Relaxed structures: P42/ncm AuI(001) on F-43m InP(100)

2 cells of AuI(001) on 2 of InP(100), with [1-10] along [001]; the film is strained by −2.7% and −2.7% in the plane and +2.7% along its normal. The learned potential PET-MAD placed the film on the substrate, for up to three pairs of terminations. DFT then relaxed up to 6 Å on each side of the interface, with the rest of the substrate held and the rest of the film rigid, and the same atoms of each slab alone.

The interface (12 Au, 12 I, 16 In and 16 P atoms), relaxed in r2SCAN+rVV10:
56
Lattice="4.162 4.162 0 -4.162 4.162 0 0 0 56" pbc="T T F"
In -0.001 0.005 6.672
P 0.001 2.387 6.879
P 0.001 5.946 6.877
In -2.08 6.242 8.432
In 2.078 6.242 8.433
P -2.088 4.161 9.92
P 2.088 4.16 9.921
In 0 0 11.384
In 0 4.162 11.384
P 0 2.081 12.855
P 0 6.243 12.855
In -2.081 2.081 14.327
In 2.081 2.081 14.327
P -2.081 4.162 15.798
P 2.081 4.162 15.798
In 0 0 17.27
In 0 4.162 17.27
P 0 2.081 18.741
P 0 6.243 18.741
In -2.081 2.081 20.213
In 2.081 2.081 20.213
P -2.081 4.162 21.684
P 2.081 4.162 21.684
In 0 0 23.156
In 0 4.162 23.156
P -0.002 2.086 24.622
P 0 6.237 24.622
In -2.082 6.239 26.105
In 2.079 6.242 26.11
P -2.378 4.162 27.657
P 2.376 4.156 27.655
In -0.001 4.159 28.047
I -0.011 1.948 30.559
I -0.108 6.325 30.564
Au 0.978 3.08 32.739
Au -1.076 5.169 32.742
Au 3.055 5.17 32.783
Au 1.008 7.246 32.783
I -2.105 4.139 34.96
I 2.012 4.106 34.958
I -0.045 2.037 37.767
I -0.045 6.199 37.767
Au 1 1.007 39.965
Au -1.079 3.088 39.959
Au 3.083 3.088 39.959
Au 0.999 5.169 39.965
I -2.125 4.122 42.154
I 2.037 4.122 42.154
I -0.044 2.053 44.959
I -0.044 6.215 44.959
Au 1.002 3.086 47.168
Au -1.083 5.164 47.164
Au 3.079 5.164 47.164
Au 1.002 7.248 47.168
I -2.118 4.126 49.375
I 2.044 4.126 49.375

The strained slab of P42/ncm AuI(001) alone (12 Au and 12 I atoms), relaxed in r2SCAN+rVV10:
24
Lattice="4.162 4.162 0 -4.162 4.162 0 0 0 32" pbc="T T F"
I -0.042 2.022 6.601
I -0.04 6.185 6.602
Au 0.997 3.061 8.799
Au -1.081 5.144 8.799
Au 3.08 5.143 8.799
Au 0.998 7.224 8.8
I -2.124 4.106 10.992
I 2.038 4.104 10.992
I -0.043 2.024 13.79
I -0.043 6.186 13.79
Au -1.077 3.074 15.982
Au -3.161 5.155 15.988
Au 1.001 5.155 15.988
Au -1.077 7.237 15.982
I -2.123 4.108 18.177
I 2.039 4.108 18.177
I -0.042 2.039 20.982
I -0.042 6.202 20.982
Au 1.004 3.073 23.191
Au -1.082 5.15 23.187
Au 3.081 5.15 23.187
Au 1.004 7.235 23.191
I -2.116 4.113 25.398
I 2.046 4.113 25.398

The interface (12 Au, 12 I, 16 In and 16 P atoms), relaxed in r2SCAN+rVV10:
56
Lattice="4.162 4.162 0 -4.162 4.162 0 0 0 60.48" pbc="T T F"
P 0.004 6.188 7.604
In -1.606 6.25 9.427
In 1.603 6.253 9.437
P -2.086 4.17 10.838
P 2.081 4.167 10.835
In -0.003 0.025 12.334
In -0.002 4.137 12.329
P 0 2.081 13.798
P 0 6.243 13.798
In -2.081 2.081 15.269
In 2.081 2.081 15.269
P -2.081 4.162 16.741
P 2.081 4.162 16.741
In 0 0 18.212
In 0 4.162 18.212
P 0 2.081 19.684
P 0 6.243 19.684
In -2.081 2.081 21.155
In 2.081 2.081 21.155
P -2.081 4.162 22.627
P 2.081 4.162 22.627
In 0 0 24.098
In 0 4.162 24.098
P 0 2.081 25.57
P 0 6.243 25.57
In -2.066 6.246 27.041
In 2.067 6.241 27.037
P -2.086 4.159 28.521
P 2.075 4.165 28.532
In -0.002 0.473 29.944
In -0.013 3.687 29.944
P 0.045 2.08 31.765
I -2.045 4.165 34.143
I 2.118 4.165 34.072
Au -1.008 1.047 36.271
Au -3.089 3.125 36.334
Au 1.079 3.12 36.269
Au -1.003 5.204 36.335
I 0.034 2.087 38.472
I 0.035 6.247 38.527
I -2.044 4.166 41.304
I 2.119 4.166 41.304
Au -0.999 3.135 43.502
Au -3.078 5.216 43.496
Au 1.084 5.216 43.496
Au -0.999 7.297 43.502
I 0.038 2.088 45.691
I 0.038 6.25 45.691
I -2.043 4.181 48.496
I 2.119 4.181 48.496
Au -0.997 1.052 50.705
Au -3.083 3.13 50.701
Au 1.08 3.13 50.701
Au -0.997 5.214 50.705
I 0.045 2.092 52.912
I 0.045 6.254 52.912
